Relaxed surfaces of BaTb2O4 (P21/m)

Miller indices refer to the conventional cell with roughly a = 10.5 Å, b = 3.5 Å, c = 30.6 Å, beta = 94.9°. A slab's termination, or an adsorbate's site, needn't be the most stable one. Unless it was free, the lattice is the bulk crystal's, which may come from another functional.

A (112) slab (40 Ba, 160 O and 80 Tb atoms), relaxed in r2SCAN:
280
Lattice="11.0216 0 0 -0.2701 31.3863 0 0 0 29.8392" pbc="T T F"
O 1.507 25.669 7.749
Ba 3.268 24.143 7.982
Tb 1.417 27.69 8.641
O 1.816 13.505 8.749
O 1.248 29.826 8.698
Ba 5.039 11.023 8.853
O 6.47 13.088 8.921
O 1.271 22.869 8.923
O 6.253 7.082 8.973
O 4.974 25.699 8.99
O 5.897 0.395 9.056
Tb 0.003 24.646 9.116
O 0.27 1.452 9.245
O 0.062 17.14 9.29
Tb 8.139 6.014 9.371
Tb 7.073 15.221 9.367
O 4.649 18.878 9.372
O 9.827 20.208 9.486
Ba 3.698 30.27 9.509
Ba 4.354 5.696 9.582
O 9.979 11.603 9.582
Tb 6.764 24.65 9.551
O 10.732 26.923 9.586
Tb 6.048 2.371 9.754
O 10.099 5.17 9.782
O 7.088 10.084 9.834
O 8.941 24.11 9.837
Tb 3.428 14.337 9.858
Ba 10.791 14.903 9.877
O 7.628 17.302 9.916
O 8.746 30.251 9.856
Ba 2.325 17.893 9.989
Tb 4.659 20.912 9.999
Tb 2.035 2.18 10.148
O 7.076 4.345 10.08
Tb 1.037 11.944 10.137
Tb -0.166 30.782 10.114
Tb 0.624 21.133 10.168
O 5.832 22.86 10.186
O 5.785 28.72 10.175
Ba 9.767 9.2 10.412
Tb 7.934 12.062 10.403
Ba 8.503 27.853 10.42
Ba 9.522 2.624 10.467
O 4.062 9.079 10.487
O 5.309 15.58 10.469
Tb 9.67 18.214 10.492
O 2.555 27.7 10.511
O 4.183 2.892 10.628
Ba 8.12 21.387 10.711
Tb 6.782 30.657 10.71
O 2.187 6.075 10.894
Tb 6.157 8.344 10.863
Tb 4.668 26.94 10.908
O 8.065 14.292 10.986
Tb 5.786 17.876 11.038
O 2.823 21.047 11.009
O 3.206 12.647 11.063
O 2.108 15.388 11.148
O 8.08 7.061 11.243
O 0.575 24.795 11.19
O 2.092 0.4 11.283
O 1.095 10.073 11.321
O 6.987 1.535 11.438
O 6.645 25.659 11.407
Tb 2.264 8.167 11.533
O 0.583 19.195 11.535
O 1.021 3.21 11.672
Tb 0.126 5.39 11.689
O 5.667 20.118 11.684
O 10.594 22.045 11.819
Tb 0.653 26.961 11.756
O -0.08 29.105 11.782
O 0.383 12.955 11.931
O 5.21 6.416 11.988
O 6.247 12.202 11.964
Tb 9.614 24.155 12.121
O 4.755 30.836 12.105
O 10.175 0.613 12.255
O 9.881 16.598 12.253
O 3.823 25.148 12.266
Tb 7.108 5.144 12.428
O 0.163 7.51 12.408
O 9.008 10.766 12.426
O 3.743 17.975 12.367
Tb 6.168 14.404 12.473
O 8.678 19.398 12.472
Ba 4.062 10.851 12.589
Tb 5.642 23.892 12.615
Ba 2.006 23.353 12.711
O 9.688 26.314 12.67
O 7.589 29.563 12.715
Tb 4.977 1.557 12.776
O 9.23 4.423 12.83
Ba 3.331 4.602 12.842
Ba 2.46 29.664 12.796
Tb 2.229 13.857 12.927
O 6.257 9.156 13.034
O 6.485 16.757 13.027
Tb 3.578 20.162 13.001
O 7.775 23.164 13.085
O 4.76 27.858 13.131
Tb 1.007 1.431 13.221
Ba 1.2 17.138 13.164
Tb 0.109 11.049 13.3
Ba 9.561 14.229 13.349
Tb 10.635 20.281 13.319
O 5.92 3.572 13.425
Tb 9.722 30.011 13.427
O 2.977 8.229 13.597
O 4.285 14.639 13.647
O 4.525 22.225 13.618
Ba 8.819 8.071 13.717
Tb 7.202 11.192 13.734
Ba 8.322 1.75 13.784
Tb 8.558 17.503 13.764
Ba 7.396 26.917 13.757
O 1.522 27.022 13.845
Tb 5.697 29.826 13.908
O 3.148 1.92 14.012
O 1.016 5.16 14.015
Ba 6.86 20.591 14.015
Tb 5.13 7.509 14.097
O 2.069 11.959 14.15
O 1.727 20.567 14.201
O 10.569 23.985 14.212
Tb 3.647 26.27 14.234
O 7.05 13.459 14.32
Tb 4.602 17.042 14.256
O 6.978 6.23 14.417
O 0.885 14.714 14.442
O 0.621 30.886 14.434
O 5.926 0.65 14.567
Tb 1.055 7.317 14.594
O 5.549 24.93 14.606
O 0.143 9.386 14.779
O 10.459 18.46 14.759
O 4.501 19.241 14.844
O 10.917 2.343 14.891
Tb 10.065 4.461 14.945
Tb 10.614 26.148 14.894
O 9.762 28.266 14.948
O 5.157 11.368 14.995
O 10.221 12.149 15.08
O 9.515 21.223 15.06
O 4.109 5.679 15.233
Tb 8.603 23.292 15.245
O 3.732 29.959 15.273
O 8.773 15.895 15.397
O 2.68 24.379 15.422
O 8.767 31.109 15.406
O 2.608 17.149 15.519
Tb 6.011 4.339 15.605
O 10.111 6.624 15.627
O 7.931 10.042 15.638
Tb 5.056 13.567 15.583
O 7.589 18.65 15.69
Tb 4.528 23.1 15.742
Ba 2.798 10.018 15.824
O 8.642 25.448 15.824
O 6.51 28.688 15.827
Tb 3.961 0.783 15.931
O 8.135 3.587 15.994
Ba 2.262 3.692 16.083
Tb 1.1 13.106 16.076
Tb 2.456 19.416 16.105
Ba 0.839 22.538 16.122
Ba 1.336 28.859 16.055
O 5.133 8.384 16.221
O 5.373 15.97 16.192
O 6.681 22.38 16.242
Tb 10.957 0.598 16.412
O 3.738 27.037 16.414
Tb 10.044 10.328 16.521
Ba 0.097 16.38 16.49
Tb 9.549 19.56 16.539
Tb 8.651 29.178 16.619
O 4.898 2.751 16.709
Ba 8.458 13.471 16.675
O 1.883 7.445 16.755
Tb 6.08 10.447 16.838
O 3.173 13.852 16.812
O 3.401 21.453 16.805
Tb 7.429 16.752 16.913
Ba 7.198 0.944 17.043
Ba 6.327 26.007 16.997
O 0.428 26.186 17.009
O 2.069 1.046 17.125
Ba 7.652 7.256 17.129
Tb 4.681 29.051 17.063
O -0.03 4.295 17.169
Tb 4.016 6.717 17.224
Ba 5.596 19.758 17.25
O 0.98 11.211 17.367
Tb 3.49 16.205 17.366
O 0.65 19.843 17.413
O 9.495 23.099 17.431
Tb 2.55 25.465 17.411
O 5.915 12.634 17.472
O 5.834 5.461 17.573
O 10.799 14.011 17.586
O 10.505 29.996 17.584
Tb 0.044 6.454 17.718
O 4.632 31.159 17.734
O 9.275 17.654 17.908
O 3.411 18.407 17.875
O 4.448 24.193 17.851
O 10.085 8.564 18.02
O 9.738 1.504 18.057
Tb 9.005 3.648 18.083
Tb 9.532 25.219 18.15
O 3.991 10.491 18.155
O 8.637 27.399 18.167
O 9.075 11.414 18.305
Tb 7.394 22.442 18.306
O 3.013 4.95 18.432
O 2.671 29.074 18.401
O 8.563 20.536 18.518
O 9.083 5.814 18.649
O 1.578 23.548 18.596
O 7.566 30.209 18.556
O 7.55 15.221 18.691
O 6.835 9.562 18.83
Tb 3.872 12.732 18.801
O 6.452 17.962 18.776
Tb 4.99 3.669 18.931
O 1.593 16.317 18.854
O 7.471 24.534 18.945
Tb 3.501 22.265 18.976
Ba 1.538 9.221 19.129
Tb 2.605 31.339 19.129
O 5.475 27.717 19.211
O 7.103 2.909 19.329
Tb -0.012 12.394 19.348
Ba 1.155 2.756 19.419
O 4.349 15.029 19.37
Tb 1.724 18.547 19.437
Ba -0.109 21.409 19.427
O 5.596 21.53 19.352
Ba 0.136 27.984 19.373
O 3.873 1.889 19.664
O 3.826 7.749 19.653
Tb 9.034 9.476 19.672
Tb 8.621 18.665 19.702
Tb 7.623 28.429 19.691
Tb 9.554 31.213 19.725
Tb 4.999 9.697 19.84
Ba 7.333 12.716 19.85
O 2.582 26.264 19.759
O 2.03 13.307 19.923
O 0.912 0.358 19.983
O 0.717 6.499 20.002
Ba 9.888 15.706 19.962
Tb 6.229 16.272 19.981
O 2.57 20.525 20.005
O 10.581 25.439 20.057
Tb 3.61 28.238 20.085
Ba 5.96 0.338 20.33
O 9.948 3.686 20.253
Tb 2.894 5.959 20.288
O 10.7 19.006 20.257
Ba 5.304 24.913 20.257
O 10.853 10.401 20.353
O 5.009 11.73 20.468
O 9.596 13.469 20.549
Tb 2.585 15.388 20.472
Tb 1.519 24.595 20.469
O 9.388 29.157 20.594
Tb 9.655 5.963 20.723
O 4.684 4.909 20.849
O 3.761 30.214 20.783
O 8.387 7.74 20.916
O 3.188 17.521 20.919
O 3.404 23.527 20.866
Ba 4.619 19.586 20.986
O 8.41 0.783 21.141
O 7.842 17.104 21.091
Tb 8.241 2.919 21.198
Ba 6.39 6.466 21.857
O 8.151 4.94 22.09

A (013) slab (40 Ba, 160 O and 80 Tb atoms), relaxed in r2SCAN:
280
Lattice="10.4606 0 0 -2.589 32.2294 0 0 0 29.272" pbc="T T F"
O -0.778 15.314 7.864
O 1.806 20.623 8.243
O 5.462 25.756 8.173
Tb 3.428 26.47 8.417
O 5.082 32.187 8.424
Tb 1.091 16.172 8.478
O -1.9 27.074 8.549
Tb 9.721 0.651 8.656
O 8.01 6.279 8.656
Ba 5.617 23.213 8.655
O 1.492 27.456 8.692
O 4.553 1.194 8.803
O 2.972 17.407 8.81
Tb 5.991 7.027 8.911
O 1.206 1.59 8.957
O 0.686 7.516 9.006
Ba 5.111 29.743 9.022
O 7.6 12.802 9.111
Tb -0.806 13.456 9.057
Tb 1.941 22.582 9.085
O 4.054 8.003 9.193
O 7.909 24.055 9.23
Ba 7.981 3.851 9.272
O 7.854 18.591 9.337
O 2.784 24.649 9.257
Ba -0.318 19.456 9.362
Tb -1.787 28.987 9.377
O 4.447 14.179 9.483
O 1.364 14.386 9.533
Ba -0.077 25.649 9.467
O 7.715 31.017 9.451
Tb 4.426 3.12 9.62
Ba 7.616 10.393 9.589
Ba 8.009 16.237 9.623
Tb 3.204 19.485 9.566
O 2.748 30.364 9.599
O 5.362 5.168 9.706
Tb 6.987 26.06 9.728
Ba 0.157 32.005 9.728
O -0.112 4.464 9.816
Tb 0.796 9.459 9.823
O -0.113 11.477 9.826
Ba 2.505 6.15 9.941
Tb 6.122 0.202 9.987
Tb 9.577 6.544 10.192
O 5.187 10.997 10.181
Ba 2.825 12.433 10.177
Tb 4.307 16.222 10.186
O 0.122 16.95 10.228
O 6.615 21.469 10.254
O 3.386 21.741 10.338
O 3.898 27.401 10.302
O 9.229 1.536 10.552
Tb 6.005 13.126 10.606
Tb 8.524 22.473 10.631
O 0.398 22.678 10.551
O 7.105 28.261 10.627
Tb 1.878 28.587 10.571
Tb 0.778 2.726 10.828
O 6.462 7.929 10.804
O 5.995 2.401 10.875
O 4.777 18.532 10.928
O -0.352 29.115 10.963
O 9.691 8.729 11.085
Tb 4.45 9.098 11.087
O -1.077 14.177 11.115
Tb 6.957 19.348 11.13
O 3.009 3.249 11.214
O 1.884 19.452 11.299
O 5.622 24.856 11.333
O 2.223 9.573 11.432
O 5.953 15.266 11.53
Tb 0.919 15.206 11.636
O -1.436 20.406 11.565
Tb 3.421 25.401 11.562
O 4.926 31.189 11.562
O -1.875 25.896 11.657
O 8.168 5.293 11.781
O 1.433 26.485 11.842
Tb 7.108 31.753 11.821
O 4.519 0.027 11.883
O 3.024 16.178 11.934
O 1.231 0.599 12.086
Tb 6.003 5.872 12.061
O 0.725 6.329 12.083
O 7.512 11.703 12.096
Tb -0.725 12.156 12.234
Tb 1.802 21.574 12.216
O 4.023 6.983 12.336
Ba 5.189 22.194 12.265
O 4.52 12.866 12.498
O 7.801 17.664 12.466
Tb -1.787 27.968 12.504
Ba 5.218 28.472 12.471
O 1.329 13.197 12.566
O 8.069 23.051 12.62
Tb 4.439 2.082 12.747
Ba 7.888 2.566 12.719
Ba -0.156 18.296 12.706
O 2.732 23.614 12.738
O 2.5 29.229 12.726
Tb 3.447 18.471 12.808
Tb 0.808 8.386 12.943
Ba 7.814 8.948 12.947
O 0.143 3.327 12.966
Ba 0.033 24.538 13.01
O 7.754 30.004 13.024
Tb 7.021 24.992 13.111
Ba 8.008 15.132 13.229
Ba 0.024 30.833 13.193
O 5.351 4.128 13.27
O 5.073 9.749 13.259
Tb 4.485 14.978 13.298
Tb 3.439 31.252 13.287
Ba 2.629 4.95 13.423
O 6.551 20.2 13.42
Tb 9.658 5.342 13.495
O -0.129 10.378 13.456
O 0.084 15.778 13.61
O 3.317 20.606 13.561
O 3.852 26.325 13.59
Ba 2.681 11.231 13.657
O 9.255 0.461 13.833
Tb 6.03 11.791 13.829
Tb 8.608 21.168 13.774
O 7.124 27.087 13.906
Tb 1.854 27.459 13.922
O 0.413 21.621 13.954
O 5.974 1.146 14.127
O 6.444 6.814 14.077
Tb 0.802 1.563 14.171
O 4.813 17.322 14.183
O -0.36 27.983 14.235
O 9.724 7.439 14.321
O 9.362 12.994 14.317
Tb 4.456 7.912 14.412
Tb 6.96 18.182 14.439
O 3.015 2.11 14.478
O 1.917 18.297 14.544
O 5.635 23.833 14.593
O 2.237 8.396 14.679
O 5.955 13.932 14.728
Tb 0.911 14.047 14.833
O 4.856 30.119 14.794
Tb 3.415 24.317 14.86
O 8.232 4.247 15.037
O -1.49 19.235 14.955
O -1.852 24.79 14.951
O 3.058 14.907 15.089
Tb 7.069 30.667 15.101
O 1.897 31.083 15.145
O 1.427 25.416 15.195
Tb 6.017 4.77 15.35
O 7.458 10.608 15.318
O 0.747 5.142 15.366
Tb 1.842 20.439 15.443
O -1.383 31.768 15.439
Tb -0.736 11.062 15.498
Ba 5.191 20.998 15.615
O 4.02 5.904 15.682
O 4.555 11.623 15.711
O 7.788 16.451 15.662
O 8.001 21.852 15.816
Tb -1.786 26.888 15.777
Ba 5.242 27.28 15.849
O 1.321 12.03 15.852
Tb 4.433 0.977 15.985
Ba -0.137 17.097 16.043
Tb 3.387 17.251 15.974
O 2.799 22.481 16.013
O 2.521 28.101 16.002
Ba 7.848 1.396 16.079
O 0.117 2.226 16.248
Tb 0.851 7.237 16.161
Ba 7.839 7.691 16.262
Ba 0.057 23.282 16.325
Tb 7.063 23.843 16.329
O 7.729 28.902 16.306
O 5.372 3 16.546
O 5.139 8.615 16.534
Tb 4.424 13.758 16.464
Tb 3.433 30.147 16.525
Ba 8.028 13.934 16.566
Ba -0.017 29.663 16.553
O -0.197 9.178 16.652
O 6.542 19.032 16.706
Ba 2.654 3.757 16.801
Tb 9.658 4.261 16.768
O 0.07 14.566 16.806
O 3.351 19.363 16.774
O 3.849 25.246 16.936
Ba 2.682 10.036 17.007
Tb 8.597 20.073 17.038
Tb 6.069 10.655 17.056
O 0.36 20.526 17.176
O 7.146 25.901 17.189
Tb 1.869 26.357 17.211
O 6.64 31.63 17.186
O 4.848 16.051 17.338
O 6.438 5.744 17.43
O 3.352 32.202 17.389
Tb 0.764 0.476 17.451
O -0.296 26.936 17.491
O 9.747 6.333 17.615
Tb 6.952 17.023 17.636
O 2.946 1.04 17.71
Tb 4.451 6.828 17.71
O 9.307 11.823 17.707
O 1.919 16.963 17.742
O 5.648 22.657 17.84
O 2.25 7.374 17.939
O 5.988 12.777 17.973
Tb 0.915 12.881 18.142
O 4.862 28.98 18.058
O 8.948 18.052 18.157
Tb 3.422 23.131 18.185
O -1.819 23.5 18.187
O 8.224 3.115 18.309
O 3.094 13.698 18.344
Tb 7.093 29.504 18.444
O 1.876 29.829 18.397
O 1.41 24.3 18.468
O 0.766 3.969 18.645
Tb -0.653 9.757 18.641
Tb 5.994 3.642 18.701
O 7.473 9.551 18.721
Tb 1.867 19.103 18.666
O -1.358 30.693 18.72
O 4.485 10.488 18.934
O 3.973 4.828 18.97
O 1.257 10.761 19.018
O 7.75 15.279 19.044
Tb 3.564 16.007 19.086
Ba 5.046 19.796 19.095
O 2.685 21.232 19.091
Tb -1.705 25.685 19.08
Ba 5.367 26.079 19.331
Tb 1.749 32.027 19.285
O 7.984 20.753 19.446
Tb 7.075 22.771 19.449
Ba 7.714 0.225 19.544
Tb 0.885 6.169 19.544
O 7.983 27.765 19.456
Ba -0.137 15.992 19.649
O 2.509 27.062 19.566
O 5.124 1.865 19.673
Tb 4.667 12.744 19.706
O 6.507 17.843 19.739
Ba 0.255 21.836 19.683
Tb 3.445 29.109 19.652
O 0.156 1.212 19.821
Ba 7.949 6.581 19.805
O 3.425 18.05 19.789
Tb 9.658 3.242 19.895
Ba 8.19 12.773 19.91
O 0.018 13.639 19.935
O 5.087 7.581 20.015
O -0.037 8.175 20.042
Ba -0.109 28.378 20
O 3.818 24.226 20.079
Tb 5.931 9.648 20.187
Tb 8.677 18.774 20.215
O 0.272 19.427 20.161
Ba 2.761 2.487 20.25
O 7.186 24.714 20.266
O 6.665 30.639 20.315
Tb 1.881 25.202 20.361
O 4.899 14.822 20.462
O 3.319 31.036 20.469
O 6.379 4.773 20.58
Ba 2.254 9.016 20.617
O -0.138 25.95 20.616
Tb -1.849 31.578 20.616
O 9.772 5.155 20.723
O 2.789 0.043 20.848
Tb 6.78 16.057 20.794
Tb 4.444 5.76 20.855
O 6.066 11.606 21.029
O 2.409 6.473 21.099
O 8.649 16.916 21.408

A (211) slab (40 Ba, 160 O and 80 Tb atoms), relaxed in r2SCAN with the first 120 atoms held:
280
Lattice="12.5552 0 0 -0.2371 30.8052 0 0 0 28.997" pbc="T T F"
Tb 3.077 1.764 12.199
Ba 5.566 4.74 12.186
O 3.422 15.144 12.223
O 9.308 16.761 12.19
O 0.181 16.473 12.343
O 6.85 14.857 12.376
Ba 10.592 26.877 12.381
Tb 0.526 29.853 12.367
O 5.197 8.465 12.466
O 4.436 12.34 12.506
O 6.866 30.268 12.468
Tb 9.36 5.155 12.683
O 3.016 5.544 12.694
O 8.507 9.223 12.688
O 1.455 12.74 12.668
Ba 4.317 29.326 12.73
Tb 7.068 1.707 12.763
O 2.237 9.875 12.786
O 11.444 10.739 12.768
O 8.485 25.194 12.834
O 5.498 24.737 12.871
Tb 3.054 7.777 13.036
Tb 7.203 17.27 12.955
Ba 9.65 20.703 12.978
Tb 0.783 5.038 13.23
O 7.156 19.563 13.249
Tb 0.898 20.183 13.35
Ba 3.413 23.054 13.338
O 4.929 2.213 13.505
O 1.593 2.898 13.47
Tb 9.293 11.267 13.505
Tb 11.098 17.52 13.498
O 7.874 3.707 13.586
O 0.818 7.265 13.569
Tb 7.051 7.719 13.603
Ba 11.922 14.191 13.578
O 5.006 17.667 13.643
O 3.038 26.865 13.628
O 2.22 30.792 13.636
O 12.018 0.42 13.794
O 11.2 4.347 13.802
O 9.232 13.545 13.787
Tb 7.187 23.492 13.827
O 6.364 27.504 13.844
Tb 3.14 13.692 13.932
Ba 2.316 17.02 13.852
Tb 4.945 19.944 13.925
O 0.865 23.947 13.861
O 9.309 28.998 13.925
O 0.089 28.313 13.96
Ba 10.825 8.157 14.092
Tb 0.785 11.028 14.08
O 7.082 11.648 14.182
Tb 0.9 26.173 14.201
Tb 11.184 23.434 14.394
Ba 4.588 10.509 14.452
Tb 7.035 13.942 14.475
O 5.753 6.017 14.596
O 8.74 6.474 14.559
O 12.001 21.336 14.644
Ba 9.921 1.885 14.7
O 2.794 20.472 14.662
O 5.731 21.988 14.742
O 11.222 25.667 14.736
Tb 4.878 26.057 14.747
Tb 7.17 29.504 14.667
O 0.228 18.472 14.762
O 9.802 18.871 14.925
O 7.372 0.943 14.962
Ba 3.646 4.334 15.049
O 9.041 22.746 14.964
Tb 1.157 1.358 15.063
O 1.502 14.738 15.087
O 7.388 16.355 15.054
O 4.93 14.451 15.24
O 10.816 16.067 15.207
Ba 8.672 26.471 15.244
Tb 11.161 29.447 15.231
O 3.277 8.059 15.33
O 4.946 29.862 15.332
O 2.516 11.934 15.369
Tb 7.44 4.749 15.547
O 12.09 12.334 15.531
Tb 5.148 1.301 15.627
O 1.096 5.138 15.558
O 6.587 8.817 15.552
O 0.317 9.469 15.65
O 9.524 10.333 15.632
Ba 2.397 28.92 15.594
O 3.578 24.331 15.735
O 6.565 24.788 15.698
Tb 5.283 16.864 15.819
Ba 7.731 20.297 15.842
Tb 1.134 7.371 15.9
Tb 11.418 4.632 16.093
O 5.236 19.157 16.112
Tb 11.533 19.777 16.214
Ba 1.493 22.648 16.202
O 12.229 2.492 16.333
O 3.009 1.807 16.368
O 5.954 3.301 16.45
O 11.453 6.859 16.433
Tb 7.373 10.861 16.369
Ba 10.002 13.785 16.442
Tb 9.178 17.114 16.362
Tb 5.131 7.313 16.467
O 3.086 17.261 16.507
O 1.118 26.459 16.492
O 0.301 30.386 16.5
O 10.098 0.014 16.658
O 9.28 3.941 16.666
O 7.312 13.139 16.651
Ba 0.396 16.614 16.716
Tb 5.267 23.086 16.691
O 11.5 23.541 16.725
O 4.444 27.098 16.708
Tb 1.22 13.286 16.796
Tb 3.025 19.538 16.789
O 10.725 27.907 16.824
O 7.389 28.592 16.789
Ba 0.824 1.809 7.932
O 3.195 1.398 8.313
O 4.522 24.809 8.283
O 6.725 27.584 8.363
O 10.375 28.043 8.375
O 0.449 30.268 8.355
O 4.047 29.098 8.484
Tb 4.613 26.97 8.562
Tb 2.541 24.047 8.848
Ba 12.269 26.37 8.778
O 9.642 6.685 9.037
O 2.281 26.345 9.092
Tb 8.634 26.912 9.124
Tb 10.935 30.02 9.078
O 11.15 1.664 9.194
Ba 7.343 5.793 9.19
O 3.558 22.131 9.163
O 0.346 23.617 9.303
O 11.128 18.177 9.355
Ba 11.522 20.919 9.352
Tb 2.454 30.184 9.405
Tb 4.794 2.126 9.496
O 1.038 19.895 9.527
Ba 6.29 29.707 9.518
O 8.759 30.657 9.689
O 4.847 5.931 9.793
O 7.027 8.427 9.824
O 2.064 16.761 9.798
Tb 9.098 2.011 10.029
Tb 11.138 5.559 10.011
O 3.425 13.269 9.965
O 10.57 9.657 10.073
O 4.379 10.261 10.114
Ba 5.469 23.517 10.123
O 7.47 25.134 10.143
Tb 4.854 8.196 10.245
O 0.712 11.134 10.203
O 10.286 25.56 10.153
Tb 9.314 18.057 10.33
O 6.898 2.514 10.44
Ba 1.231 14.513 10.41
Tb 2.77 5.407 10.497
Tb 0.48 18.008 10.55
O 9.016 20.149 10.494
Tb 2.684 20.782 10.538
Tb 9.111 8.225 10.61
O 9.85 4.081 10.738
Tb 11.216 11.604 10.716
O 4.424 0.496 10.802
O 3.691 3.38 10.773
O 2.69 7.573 10.792
Ba 4.061 17.474 10.81
O 6.947 18.073 10.827
O 4.829 27.166 10.824
O 0.6 4.904 10.87
Ba 0.352 8.737 10.929
O 1.408 0.84 11.033
Tb 2.748 11.407 11.009
O 8.268 27.894 11.045
O 11.074 13.862 11.069
Tb 9.101 24.014 11.086
O 2.741 24.289 11.075
Ba 6.655 10.744 11.189
Tb 4.876 13.995 11.248
Tb 6.871 20.294 11.211
Tb 2.621 26.613 11.241
O 2.128 28.815 11.232
O 11.158 29.471 11.192
O 8.851 12.119 11.419
Tb 0.466 23.802 11.483
Ba 12.016 2.246 11.66
O 10.703 6.804 11.719
Tb 9.063 14.248 11.726
O 7.649 6.314 11.826
O 4.738 20.612 11.779
Tb 6.684 26.459 11.804
Tb 9.014 29.889 11.801
O 7.614 22.37 11.929
O 2.203 18.887 11.997
O 1.465 21.822 11.983
O 0.492 26.023 11.961
O 9.285 1.387 12.119
O 11.616 19.281 12.186
O 10.895 23.122 12.222
Ba 8.795 7.702 16.912
Tb 11.45 10.637 16.865
Tb 11.512 25.781 16.88
O 5.15 11.301 17.088
Tb 9.202 23.034 17.11
Ba 2.545 10.055 17.27
O 6.803 6.179 17.423
Tb 5.165 13.599 17.353
Tb 2.963 25.602 17.417
Tb 5.188 29.18 17.359
O 3.754 5.707 17.482
O 0.924 20.076 17.536
O 9.277 25.205 17.61
O 10.811 18.075 17.664
O 10.089 21.046 17.723
O 3.844 21.606 17.726
O 7.107 22.251 17.688
O 5.552 0.503 17.77
Ba 7.844 1.684 17.757
O 7.799 18.468 17.77
Tb 9.409 29.171 17.904
O 12.182 14.356 18.013
Tb 11.671 1.06 18.07
Ba 1.56 3.707 18.075
O 8.835 15.665 18.106
O 5.448 16.015 18.06
Ba 6.762 25.848 18.067
O 0.604 11.484 18.197
O 3.015 14.11 18.194
O 3.16 29.441 18.211
O 10.852 9.021 18.329
Tb 3.327 0.954 18.41
O 11.779 4.801 18.376
O 4.614 8.501 18.404
O 10.096 11.853 18.408
Tb 5.361 4.256 18.521
O 1.306 7.637 18.485
Tb 3.248 16.578 18.549
O 1.712 23.96 18.526
O 4.637 24.431 18.539
Tb 11.692 6.969 18.604
Ba 5.785 20.016 18.685
O 7.568 10.254 18.752
Ba 0.642 29.178 18.774
O 1.186 1.032 18.949
Tb 9.607 4.213 18.873
O 3.559 18.779 18.911
O 10.053 2.143 19.025
O 3.802 2.921 19.114
Tb 5.389 10.547 19.071
Tb 7.415 16.825 19.071
Tb 9.849 19.308 19.133
Tb 3.377 6.938 19.167
O 10.881 29.901 19.191
O 1.256 17.108 19.325
Ba 12.145 22.247 19.287
O 7.437 4.05 19.374
O 9.633 6.524 19.375
Ba 8.172 13.318 19.434
Tb 3.199 22.808 19.415
O 5.415 12.804 19.55
Tb 9.673 10.117 19.62
Tb 1.237 19.321 19.606
Tb 11.813 12.805 19.748
O 3.284 10.821 19.811
Ba 11.108 16.229 19.884
Tb 3.109 12.913 20.043
Ba 7.19 6.493 20.124
O 11.71 19.842 20.085
O 4.847 5.804 20.157
O 1.819 21.411 20.252
O 8.777 17.827 20.366
O 10.23 14.087 20.493
Ba 0.945 10.117 20.662
O 11.201 10.867 20.862
O 1.196 12.666 20.91
